Relaxed surfaces of TaCZr2N2 (I4/mmm)

Miller indices refer to the conventional cell with roughly a = 3.2 Å, c = 13.6 Å. A slab's termination, or an adsorbate's site, needn't be the most stable one. Unless it was free, the lattice is the bulk crystal's, which may come from another functional.

A (001) slab with H added as an adsorbate (C8HN16Ta8Zr16), relaxed in r2SCAN with the first 32 atoms held:
49
Lattice="6.4103 0 0 0 6.4103 0 0 0 26.4503" pbc="T T F"
N 0 0 6.25
N 3.205 0 6.25
N 0 3.205 6.25
N 3.205 3.205 6.25
Zr 1.603 1.603 6.375
Zr 4.808 1.603 6.375
Zr 1.603 4.808 6.375
Zr 4.808 4.808 6.375
C 1.603 1.603 8.511
C 4.808 1.603 8.511
C 1.603 4.808 8.511
C 4.808 4.808 8.511
Ta 0 0 8.586
Ta 3.205 0 8.586
Ta 0 3.205 8.586
Ta 3.205 3.205 8.586
N 0 0 10.842
N 3.205 0 10.842
Zr 1.603 1.603 10.768
Zr 4.808 1.603 10.768
N 0 3.205 10.842
N 3.205 3.205 10.842
Zr 1.603 4.808 10.768
Zr 4.808 4.808 10.768
N 1.603 1.603 13.109
N 4.808 1.603 13.109
N 1.603 4.808 13.109
N 4.808 4.808 13.109
Zr 0 0 13.182
Zr 3.205 0 13.182
Zr 0 3.205 13.182
Zr 3.205 3.205 13.182
C 3.206 0 15.448
Ta 1.56 1.56 15.389
Ta 4.85 1.56 15.389
C 0 3.206 15.448
C 3.205 3.205 15.432
Ta 1.56 4.85 15.389
Ta 4.85 4.85 15.389
C 0 0 15.462
Zr 3.206 0 17.598
Zr 0 3.206 17.598
Zr 3.205 3.205 17.558
N 1.615 1.615 17.654
N 4.796 1.616 17.654
N 1.616 4.796 17.654
N 4.796 4.796 17.653
Zr 0.001 0.001 17.769
H 6.409 6.409 19.723

A (001) slab with H added as an adsorbate (C8HN16Ta8Zr16), relaxed in r2SCAN with the first 32 atoms held:
49
Lattice="6.4103 0 0 0 6.4103 0 0 0 26.4503" pbc="T T F"
N 0 0 6.25
N 3.205 0 6.25
N 0 3.205 6.25
N 3.205 3.205 6.25
Zr 1.603 1.603 6.375
Zr 4.808 1.603 6.375
Zr 1.603 4.808 6.375
Zr 4.808 4.808 6.375
C 1.603 1.603 8.511
C 4.808 1.603 8.511
C 1.603 4.808 8.511
C 4.808 4.808 8.511
Ta 0 0 8.586
Ta 3.205 0 8.586
Ta 0 3.205 8.586
Ta 3.205 3.205 8.586
N 0 0 10.842
N 3.205 0 10.842
Zr 1.603 1.603 10.768
Zr 4.808 1.603 10.768
N 0 3.205 10.842
N 3.205 3.205 10.842
Zr 1.603 4.808 10.768
Zr 4.808 4.808 10.768
N 1.603 1.603 13.109
N 4.808 1.603 13.109
N 1.603 4.808 13.109
N 4.808 4.808 13.109
Zr 0 0 13.182
Zr 3.205 0 13.182
Zr 0 3.205 13.182
Zr 3.205 3.205 13.182
C 3.205 0.002 15.432
Ta 1.553 1.603 15.377
Ta 4.857 1.603 15.377
C 3.205 3.203 15.432
Ta 1.579 4.808 15.393
Ta 4.832 4.808 15.393
C 0 3.207 15.493
C 0 6.408 15.493
N 1.673 4.808 17.54
N 4.737 4.808 17.54
Zr 3.205 0.016 17.561
Zr 3.205 3.19 17.561
N 1.596 1.603 17.729
N 4.814 1.603 17.729
Zr 0 3.258 17.714
Zr 0 6.357 17.714
H 0 4.808 19.306
